Relaxed structures from a DFT study of cyclo[CCHCHCHCH] adsorbed on Hf/N-terminated HfN(100)

They can include metastable forms and reference structures, such as a clean host or a free molecule. Learned potentials proposed many of the starting structures, and made any amorphous part.

A slab (C5H4Hf40N40), relaxed in rev-vdW-DF2 with the first 40 atoms held:
89
Lattice="10.1277 0 0 0 10.1277 0 0 0 22.5" pbc="T T F"
N 0.01 0 6
Hf 5.074 0 6
N 3.048 1.013 6
Hf 8.112 1.013 6
Hf 1.023 2.026 6
N 6.087 2.026 6
Hf 4.061 3.038 6
N 9.125 3.038 6
N 2.035 4.051 6
Hf 7.099 4.051 6
Hf 0.01 5.064 6
N 5.074 5.064 6
Hf 3.048 6.077 6
N 8.112 6.077 6
N 1.023 7.089 6
Hf 6.087 7.089 6
N 4.061 8.102 6
Hf 9.125 8.102 6
Hf 2.035 9.115 6
N 7.099 9.115 6
Hf 0.01 0 8.265
N 5.074 0 8.265
Hf 3.048 1.013 8.265
N 8.112 1.013 8.265
N 1.023 2.026 8.265
Hf 6.087 2.026 8.265
N 4.061 3.038 8.265
Hf 9.125 3.038 8.265
Hf 2.035 4.051 8.265
N 7.099 4.051 8.265
N 0.01 5.064 8.265
Hf 5.074 5.064 8.265
N 3.048 6.077 8.265
Hf 8.112 6.077 8.265
Hf 1.023 7.089 8.265
N 6.087 7.089 8.265
Hf 4.061 8.102 8.265
N 9.125 8.102 8.265
N 2.035 9.115 8.265
Hf 7.099 9.115 8.265
Hf 8.105 0.999 10.479
Hf 1.013 2.026 10.528
Hf 4.068 3.036 10.531
Hf 7.099 4.041 10.527
Hf 0.012 5.063 10.529
Hf 3.05 6.076 10.538
Hf 6.09 7.103 10.527
Hf 9.11 8.119 10.525
Hf 2.029 9.117 10.53
Hf 5.096 10.12 10.526
N 0.007 0.003 10.587
N 3.053 1.012 10.572
N 6.09 2.021 10.587
N 9.124 3.039 10.586
N 2.034 4.045 10.557
N 5.081 5.063 10.563
N 8.112 6.077 10.569
N 1.013 7.096 10.56
N 4.061 8.108 10.561
N 7.102 9.116 10.591
N 8.133 1.052 12.586
Hf 3.046 1.012 12.713
Hf 2.031 4.058 12.711
Hf 5.067 5.054 12.713
Hf 8.117 6.07 12.714
Hf 1.028 7.093 12.709
Hf 4.056 8.093 12.713
Hf 10.099 0.022 12.802
N 1.036 2.028 12.82
Hf 6.128 2.008 12.8
Hf 9.119 3.021 12.79
N 7.096 4.061 12.821
N 6.089 7.095 12.848
N 9.121 8.087 12.811
N 5.061 10.12 12.811
N 4.07 3.027 12.857
N 0.009 5.063 12.859
N 3.049 6.074 12.867
N 2.022 9.118 12.855
Hf 7.095 9.108 12.943
C 7.579 10.069 14.968
C 8.979 0.201 15.167
C 6.954 1.222 15.17
H 5.872 1.364 15.313
H 9.739 9.544 15.31
C 9.201 1.593 15.434
C 7.942 2.228 15.436
H 0.014 2.055 15.741
H 7.754 3.259 15.742

A slab (C5H4Hf40N40), relaxed in rev-vdW-DF2 with the first 40 atoms held:
89
Lattice="10.1277 0 0 0 10.1277 0 0 0 22.5" pbc="T T F"
N 0.01 0 6
Hf 5.074 0 6
N 3.048 1.013 6
Hf 8.112 1.013 6
Hf 1.023 2.026 6
N 6.087 2.026 6
Hf 4.061 3.038 6
N 9.125 3.038 6
N 2.035 4.051 6
Hf 7.099 4.051 6
Hf 0.01 5.064 6
N 5.074 5.064 6
Hf 3.048 6.077 6
N 8.112 6.077 6
N 1.023 7.089 6
Hf 6.087 7.089 6
N 4.061 8.102 6
Hf 9.125 8.102 6
Hf 2.035 9.115 6
N 7.099 9.115 6
Hf 0.01 0 8.265
N 5.074 0 8.265
Hf 3.048 1.013 8.265
N 8.112 1.013 8.265
N 1.023 2.026 8.265
Hf 6.087 2.026 8.265
N 4.061 3.038 8.265
Hf 9.125 3.038 8.265
Hf 2.035 4.051 8.265
N 7.099 4.051 8.265
N 0.01 5.064 8.265
Hf 5.074 5.064 8.265
N 3.048 6.077 8.265
Hf 8.112 6.077 8.265
Hf 1.023 7.089 8.265
N 6.087 7.089 8.265
Hf 4.061 8.102 8.265
N 9.125 8.102 8.265
N 2.035 9.115 8.265
Hf 7.099 9.115 8.265
Hf 8.132 0.974 10.505
Hf 1.005 1.992 10.527
Hf 4.048 3.043 10.533
Hf 7.09 4.048 10.526
Hf 0.013 5.065 10.52
N 5.078 5.071 10.541
Hf 3.061 6.082 10.533
Hf 6.1 7.107 10.538
Hf 9.121 8.143 10.506
Hf 2.008 9.134 10.529
Hf 5.093 10.114 10.532
N 0.01 -0.001 10.626
N 3.053 1.011 10.574
N 6.09 2.016 10.562
N 9.119 3.032 10.561
N 2.023 4.045 10.564
N 8.118 6.085 10.561
N 1.02 7.093 10.566
N 4.056 8.109 10.58
N 7.101 9.114 10.613
Hf 3.026 1.014 12.72
N 8.084 1.06 12.671
Hf 6.065 2.044 12.7
Hf 9.123 3.02 12.703
Hf 2.043 4.067 12.71
Hf 5.072 5.06 12.7
Hf 8.103 6.053 12.699
Hf 1.017 7.103 12.706
N 9.13 8.047 12.675
Hf 4.081 8.093 12.725
N 5.086 0.003 12.85
N 1.02 2.028 12.801
N 0.008 5.063 12.844
N 2.041 9.11 12.804
N 4.052 3.033 12.861
N 7.1 4.045 12.856
N 3.047 6.085 12.861
N 6.103 7.103 12.863
Hf 7.175 9.14 12.95
Hf 10.102 10.116 13.257
C 8.491 9.586 14.922
H 8.323 1.697 15.21
H 9.688 7.69 15.217
C 8.937 0.794 15.279
C 9.645 8.781 15.283
C 0.158 0.798 15.718
C 0.602 9.582 15.72
H 0.748 1.67 16.002
H 1.594 9.235 16.007
